Relaxed crystal structures

TlAlO2 (Fd-3m), relaxed in r2SCAN:
{"group": "Fd-3m", "origin": 2, "cell": {"a": 7.997}, "sites": [["Tl", "8a", 0.125, 0.125, 0.125], ["Al", "8b", 0.375, 0.375, 0.375], ["O", "16d", 0.5, 0.5, 0.5]]}
